Relaxed structures: IrTl on amorphous HfSiO4

The learned potential PET-MAD made the oxide and the electrode by melting and quenching. DFT then relaxed the atoms toward forces of 0.1 eV/Å.

A periodic stack of oxide and electrode (Hf19Ir29O76Si19Tl28), relaxed in r2SCAN:
171
Lattice="10.5 0 0 0 10.5 0 0 0 27.2022" pbc="T T T"
O 3.068 8.344 -0.002
O 7.114 5.374 0.069
Si 6.242 6.757 0.069
Si 2.709 9.928 0.105
Si 6.738 3.799 0.163
O 3.035 5.666 0.196
O 7.181 7.964 0.519
O 10.429 5.953 0.685
Si 10.191 10.275 0.743
O 6.559 0.298 0.771
O 3.845 0.229 0.907
Si 3.453 7.057 0.97
O 1.346 10.265 1.028
O 5.043 6.792 1.167
O 3.028 3.319 1.308
O 7.366 3.205 1.524
O 9.486 9.036 1.456
O 9.848 1.071 1.654
Si 5.211 0.353 1.754
Hf 7.588 9.135 2.02
O 0.254 3.203 2.218
O 2.709 7.376 2.341
Hf 0.191 5.175 2.481
O 5.482 9.44 2.554
Hf 8.751 2.534 2.737
O 5.061 1.517 2.809
Hf 1.082 1.255 2.89
Si 3.098 3.724 2.866
O 7.855 0.458 3.197
O 2.127 4.972 3.172
O 4.541 4.018 3.526
O 9.1 4.448 3.598
O 2.607 2.376 3.67
O 7.386 7.992 3.67
O 0.405 6.674 3.895
O 4.806 6.826 4.002
O 1.484 10.211 3.974
O 10.191 1.649 4.295
Hf 2.65 6.898 4.32
O 7.582 2.541 4.547
Hf 5.308 8.708 4.468
Si 7.398 0.895 4.7
Hf 4.476 1.894 4.772
O 5.908 0.35 5.044
O 3.458 8.68 5.04
Hf 5.104 5.09 5.14
O 7.221 5.752 5.241
Si 7.592 7.359 5.191
Si 10.459 6.926 5.456
Hf 8.708 4.198 5.641
O 9.084 7.755 5.627
O 3.321 5.596 5.675
O 8.438 0.406 5.826
Hf 1.983 9.891 5.834
O 3.326 0.81 5.908
Si 9.839 1.254 5.896
O 5.202 3.27 5.933
O 1.262 7.78 5.903
O 6.431 8.117 6.004
O 10.158 5.467 6.082
O 0.443 0.359 6.599
O 9.584 2.695 6.551
Tl 1.584 4.168 8.419
Tl 7.77 4.541 8.439
Tl 5.053 10.35 8.736
Tl 2.425 7.828 9.227
Tl 9.667 7.168 9.526
Tl 10.222 1.534 9.983
Tl 6.412 7.509 9.951
Ir 9.891 4.321 10.276
Tl 6.84 2.146 10.49
Tl 3.309 1.889 10.768
Ir 1.363 5.82 10.847
Ir 7.45 5.063 11.047
Tl 4.024 5.376 11.063
Tl 1.314 9.724 11.592
Tl 8.506 9.774 11.67
Ir 1.102 3.234 12.073
Tl 5.278 9.573 12.163
Ir 8.914 3.293 12.388
Ir 9.585 5.838 12.392
Ir 6.052 6.374 12.676
Ir 6.212 3.662 12.902
Ir 3.555 3.567 13.182
Ir 10.279 1.224 13.283
Ir 2.522 1.192 13.448
Ir 1.492 5.427 13.432
Tl 3.203 7.5 13.431
Ir 7.621 1.405 13.573
Ir 7.906 7.732 13.631
Ir 5.017 1.502 13.872
Ir 10.452 7.559 14.133
Ir 7.794 5.217 14.462
Ir 1.219 9.725 14.529
Ir 1.232 3.11 14.683
Ir 9.091 9.733 14.667
Ir 5.096 5.065 14.758
Ir 3.809 9.861 14.801
Ir 6.468 9.847 14.862
Ir 9.115 3.033 15.051
Ir 10.317 5.26 15.342
Ir 6.561 3.048 15.417
Tl 5.395 7.511 15.726
Ir 0.063 1.019 15.997
Tl 2.644 5.122 16.012
Ir 7.944 0.999 16.239
Ir 5.232 1.071 16.439
Tl 2.613 1.261 16.629
Tl 8.941 7.433 16.593
Tl 2.025 8.299 16.763
Tl 7.097 5.128 17.326
Tl 0.111 3.368 17.646
Tl 6.385 9.512 17.829
Tl 4.488 3.34 18.002
Tl 9.622 10.039 18.166
Tl 3.993 6.412 18.634
Tl 7.299 2.133 18.748
Tl 1.976 10.269 19.7
O 9.323 4.48 20.262
O 2.09 2.386 20.64
O 10.034 1.256 20.707
Tl 6.259 8.401 20.731
Hf 0.171 3.111 20.811
O 9.025 7.147 20.75
O 6.912 5.46 21.107
Si 8.517 5.584 21.072
O 7.658 0.591 21.699
O 3.828 4.096 21.714
Si 2.758 2.962 22.002
Si 9.16 1.1 22.069
O 6.019 2.661 22.075
Si 9.735 7.234 22.248
O 0.825 7.412 22.343
Hf 5.638 4.604 22.385
O 9.188 2.705 22.548
Si 6.468 1.239 22.621
O 1.344 3.741 22.562
O 9.226 5.68 22.605
O 5.285 0.156 22.759
O 9.835 0.203 23.185
O 3.105 1.93 23.222
O 8.959 8.301 23.166
O 4.535 5.988 23.485
O 1.946 9.771 23.49
O 6.53 7.683 23.632
O 6.916 4.511 23.934
Hf 1.95 7.732 23.946
Hf 3.739 0.154 24.036
O 7.275 1.56 24.057
O 3.966 8.392 24.216
Si 5.13 7.223 24.311
Hf 8.359 3.404 24.364
Si 7.9 8.144 24.388
Hf 1.265 3.783 24.622
Hf 0.468 0.053 24.768
O 1.447 5.919 24.812
O 0.421 2.04 24.878
O 9.891 4.486 25.239
O 7.559 9.516 25.151
O 0.595 8.289 25.285
O 8.518 7.049 25.398
O 5.041 0.578 25.501
O 2.396 0.047 25.854
Hf 6.872 0.669 25.912
O 2.784 3.574 25.865
O 5.475 6.935 25.859
Hf 10.284 6.419 25.981
O 7.441 2.821 26.217
O 9.78 0.02 26.432
O 5.125 3.782 27.137
Si 3.527 4.116 27.173

A periodic stack of oxide and electrode (Hf19Ir29O76Si19Tl28), relaxed in r2SCAN:
171
Lattice="10.5 0 0 0 10.5 0 0 0 26.905" pbc="T T T"
Si 9.289 7.034 0.024
Si 1.787 7.546 0.009
O 6.143 1.4 0.091
Hf 5.685 3.473 0.177
O 3.921 0.198 0.31
O 8.922 8.615 0.378
O 5.454 6.949 0.489
O 9.14 1.017 0.581
O 6.18 9.415 0.735
O 1.783 8.919 0.913
Si 5.374 0.292 1.025
O 4.078 4.736 1.056
Hf 2.21 0.57 1.342
O 9.026 6.403 1.525
O 2.082 6.535 1.467
Si 5.694 8.089 1.589
O 0.184 4.151 1.698
O 2.687 2.368 1.868
Hf 2.115 4.286 1.872
O 6.626 4.313 1.923
Si 9.32 1.119 2.185
O 4.339 8.493 2.373
O 5.301 0.654 2.567
O 0.426 0.856 2.602
Hf 8.976 4.509 2.588
O 6.887 7.774 2.591
Hf 8.723 8.357 2.65
O 8.789 2.51 2.8
Hf 2.332 7.971 2.845
O 8.559 10.309 2.766
O 2.594 10.059 3.193
Si 5.921 4.656 3.359
O 5.036 6.026 3.425
O 0.365 8.218 3.441
O 2.18 4.479 3.817
O 5.058 3.395 3.884
O 9.846 5.342 4.138
Hf 4.655 10.142 4.164
O 7.223 4.873 4.334
Hf 1.389 0.681 4.506
O 3.055 7.267 4.554
Si 4.655 6.953 4.746
O 8.709 8.368 4.679
O 5.311 8.428 4.927
O 0.944 2.476 5.032
Si 10.282 8.418 5.006
O 3.301 0.877 5.169
O 5.828 0.757 5.276
Si 1.834 3.823 5.265
O 0.409 9.815 5.541
Hf 4.766 2.471 5.565
Tl 8.226 1.129 5.711
Si 10.13 5.636 5.706
O 0.179 7.169 5.933
O 5.168 6.062 5.999
O 3.153 3.506 6.129
O 0.918 4.785 6.203
Hf 6.883 5.09 6.372
O 8.837 5.316 6.594
O 6.201 3.308 6.66
Tl 6.944 8.786 7.568
Tl 2.759 6.207 7.893
Tl 9.793 8.123 8.909
Tl 8.421 0.822 9
Tl 1.427 0.284 9.257
Tl 6.86 6.097 9.372
Tl 4.784 3.616 9.53
Tl 4.499 9.119 9.509
Tl 8.144 3.368 10.595
Tl 1.787 7.987 10.735
Tl 1.647 4.437 10.88
Ir 9.763 10.173 11.134
Tl 7.384 8.661 11.173
Tl 5.732 1.074 11.303
Tl 9.459 6.212 11.254
Tl 4.527 6.24 11.476
Tl 0.586 1.77 12.143
Tl 3.967 3.296 12.748
Ir 9.614 3.995 12.924
Tl 8.211 0.736 13.233
Ir 0.932 5.886 13.259
Ir 2.913 7.53 13.259
Tl 5.155 9.292 13.301
Tl 0.215 8.869 13.431
Tl 6.976 3.915 13.71
Tl 2.69 0.474 14.036
Tl 7.888 7.278 14.065
Ir 1.413 3.545 14.206
Ir 5.528 1.538 14.448
Tl 4.657 5.712 14.792
Ir 9.628 2.616 15.119
Ir 1.834 6.825 15.446
Ir 9.992 5.248 15.462
Ir 3.53 3.021 15.568
Ir 3.636 8.683 15.583
Ir 9.962 0.11 15.695
Ir 7.644 1.128 15.968
Ir 10.118 8.029 16.101
Ir 1.292 1.851 16.294
Ir 7.905 3.857 16.405
Ir 7.81 9.088 16.398
Ir 5.486 10.308 16.524
Ir 1.646 4.524 16.637
Ir 8.023 6.442 16.725
Ir 5.694 2.535 16.844
Ir 1.616 9.872 16.8
Ir 5.685 7.648 16.878
Ir 5.87 5.105 17.282
Ir 3.501 6.216 17.411
Ir 3.506 1.045 17.543
Ir 1.41 7.511 17.841
Ir 3.714 3.721 17.991
Ir 3.632 8.864 18.102
Tl 9.789 2.197 18.45
Tl 9.964 5.536 18.64
Tl 6.667 9.147 19.236
Si 3.388 1.878 19.654
O 4.038 3.415 20.125
O 1.908 1.846 20.348
O 3.255 8.906 20.656
O 4.374 1.071 20.844
O 6.96 2.973 21.337
O 1.788 6.524 21.373
Si 3.061 7.523 21.452
O 4.441 6.684 21.553
Hf 5.072 2.913 21.766
O 9.853 2.222 21.994
Hf 1.254 2.154 22.148
Hf 3.737 10.2 22.21
O 7.936 0.119 22.517
O 1.551 4.135 22.638
O 1.657 0.179 22.71
Hf 8.044 2.091 22.704
Si 1.2 5.701 22.665
O 5.55 9.484 22.677
O 6.694 5.892 22.768
Si 5.14 6.104 22.903
O 10.185 6.102 22.933
O 3.383 2.314 22.952
O 4.538 4.568 23.033
O 2.855 8.252 22.965
Si 7.077 9.489 23.261
O 5.926 1.814 23.428
O 7.911 8.13 23.419
Hf 8.382 6.221 23.736
O 8.378 3.999 23.946
O 2.191 6.012 23.992
O 4.617 7.013 24.177
O 1.322 2.158 24.394
Hf 3.198 3.726 24.36
Si 3.023 7.389 24.416
O 3.641 10.447 24.365
Hf 1.536 10.458 24.672
O 8.344 1.665 24.904
O 6.849 9.98 24.892
Hf 5.246 0.877 24.981
O 10.163 9.962 24.999
O 2.077 8.46 25.316
Si 8.551 3.217 25.356
O 4.372 2.58 25.6
O 5.028 4.934 25.721
O 8.454 6.421 25.711
Si 0.961 2.692 25.905
O 10.019 3.355 26.009
Hf 8.594 10.331 26.025
O 2.054 3.834 26.201
O 3.128 6.716 26.198
O 7.469 3.718 26.419
O 0.351 6.941 26.502
O 1.258 1.191 26.562
Si 4.397 5.891 26.845

A periodic stack of oxide and electrode (Hf19Ir29O76Si19Tl28), relaxed in r2SCAN:
171
Lattice="10.5 0 0 0 10.5 0 0 0 27.805" pbc="T T T"
Hf 1.945 9.393 -0.001
O 4.062 10.045 0.01
Si 9.068 8.99 0.263
O 2.173 3.411 0.403
O 8.762 0.08 0.515
O 5.76 7.8 0.493
Hf 7.731 4.272 0.559
O 1.536 0.623 0.723
O 4.58 1.899 1.042
Hf 0.33 4.576 1.029
O 2.86 7.952 1.388
O 7.346 2.222 1.506
O 8.77 8.153 1.607
Si 7.788 0.627 1.675
Hf 4.881 9.018 1.732
Hf 2.447 1.959 1.786
O 8.971 5.22 1.905
O 6.446 10.243 1.863
O 6.073 4.6 1.988
O 0.734 6.496 2.19
O 0.676 3.048 2.399
O 3.468 10.418 2.569
Hf 5.636 2.686 2.709
Si 1.925 7.507 2.66
Hf 9.32 6.919 3.003
O 8.697 0.545 3.058
O 1.283 8.98 3.114
O 3.676 3.047 3.218
O 4.92 7.792 3.357
Hf 5.737 5.855 3.638
Si 2.329 10.137 3.694
O 1.766 1.186 3.777
O 7.459 6.66 3.832
O 5.783 1.269 4.039
O 2.541 6.81 4.012
Hf 10.361 2.283 4.133
O 8.995 8.597 4.274
O 8.579 3.026 4.37
O 6.181 3.999 4.501
Si 8.898 10.207 4.466
O 10.101 6.066 4.818
O 10.106 0.528 5.11
Hf 2.979 2.793 5.117
O 2.939 9.613 5.053
O 1.016 3.372 5.284
O 7.589 10.142 5.437
Si 7.459 3.484 5.452
O 5.564 6.632 5.525
Hf 3.921 7.927 5.457
Hf 7.165 8.049 5.47
O 3.277 4.597 5.679
Hf 1.598 5.69 5.772
Hf 5.777 0.761 5.891
O 5.456 9.148 6.132
O 4.024 1.609 6.236
O 8.162 4.688 6.277
Si 9.301 5.848 6.298
O 6.952 2.293 6.404
O 2.62 7.101 6.643
O 8.424 7.183 6.652
O 0.13 5.56 7.159
Tl 10.201 9.512 8.059
Tl 4.93 5.122 8.482
Tl 2.59 2.208 9.055
Tl 6.174 2.605 10.004
Tl 7.962 8.362 10.109
Tl 1.898 8.597 10.108
Tl 9.035 0.781 10.403
Tl 9.83 3.798 10.595
Tl 2.415 4.948 10.747
Tl 4.466 10.475 10.693
Tl 7.234 5.425 10.943
Tl 4.658 7.174 11.121
Ir 0.052 6.222 11.706
Tl 1.387 1.722 11.942
Ir 0.107 8.865 12.195
Ir 6.707 1.19 12.293
Ir 6.26 9.055 12.429
Ir 2.223 7.271 12.665
Ir 8.356 7.334 12.773
Ir 9.063 2.111 12.92
Tl 4.019 3.096 13.006
Ir 2.446 9.797 13.027
Ir 8.46 10.044 13.103
Ir 6.889 3.617 13.184
Ir 9.211 4.79 13.407
Ir 6.178 6.101 13.6
Ir 4.653 0.325 13.652
Ir 1.459 4.912 13.662
Ir 4.417 8.264 13.978
Ir 0.298 0.2 14.11
Ir 10.498 7.025 14.182
Ir 3.71 5.859 14.373
Ir 0.282 2.767 14.749
Ir 6.212 1.792 15.043
Ir 6.608 9.694 15.069
Ir 8.214 6.373 15.345
Ir 9.105 8.859 15.309
Ir 8.673 1.017 15.36
Ir 5.466 4.259 15.364
Tl 2.595 1.109 15.473
Ir 8.168 3.568 15.459
Ir 2.65 3.873 15.639
Tl 2.008 8.27 15.663
Ir 10.411 5.018 15.856
Ir 5.666 6.923 15.921
Tl 4.658 9.447 17.054
Tl 10.45 10.364 17.311
Tl 3.517 5.739 17.447
Tl 4.669 2.523 17.472
Tl 7.64 8.239 17.58
Tl 7.326 1.109 17.83
Tl 0.764 3.277 17.805
Tl 7.221 4.8 17.756
Tl 0.008 6.848 17.848
Tl 2.474 8.361 19.199
Tl 2.361 1.102 19.299
Tl 5.646 6.912 19.521
O 0.724 4.889 20.682
O 8.994 6.722 20.984
O 8.756 4.078 21.099
O 7.708 9.618 21.081
O 3.227 3.545 21.172
Si 9.762 5.324 21.316
O 5.589 0.825 21.708
Si 1.976 4.464 21.672
O 6.247 3.654 21.803
Si 7.141 0.357 21.948
O 8.066 1.693 21.878
Si 7.805 3.271 22.111
Hf 4.723 2.573 22.191
Hf 8.043 8.007 22.192
O 2.517 5.885 22.254
O 1.331 3.6 22.912
O 10.043 5.412 22.892
O 6.381 7.331 23.036
O 2.328 8.419 23.059
Si 2.476 6.877 23.52
O 7.375 10.184 23.466
O 2.433 1.395 23.699
O 8.101 3.648 23.677
O 9.361 7.803 23.673
O 3.775 3.572 23.881
O 5.757 2.066 24.086
Si 2.233 2.961 24.069
Si 10.053 6.408 24.139
O 3.962 6.71 24.234
Hf 2.732 9.983 24.173
Si 5.583 6.787 24.325
O 1.163 6.552 24.493
O 4.618 9.828 24.477
O 6.206 5.236 24.565
Hf 6.171 0.331 24.903
Si 7.751 4.585 24.943
O 8.972 5.64 25.171
O 1.739 3.374 25.546
Hf 5.072 3.498 25.498
O 6.01 7.566 25.674
O 2.042 9.579 25.875
O 7.123 3.66 26.18
O 4.21 1.86 26.292
O 3.836 4.649 26.515
Si 2.289 4.281 26.81
O 6.292 0.616 26.902
O 8.015 8.476 26.937
Si 6.777 7.427 27.112
O 1.266 5.441 27.258
O 7.312 5.943 27.418
Si 4.815 0.957 27.502
O 0.102 8.751 27.689
O 9.497 3.69 27.765
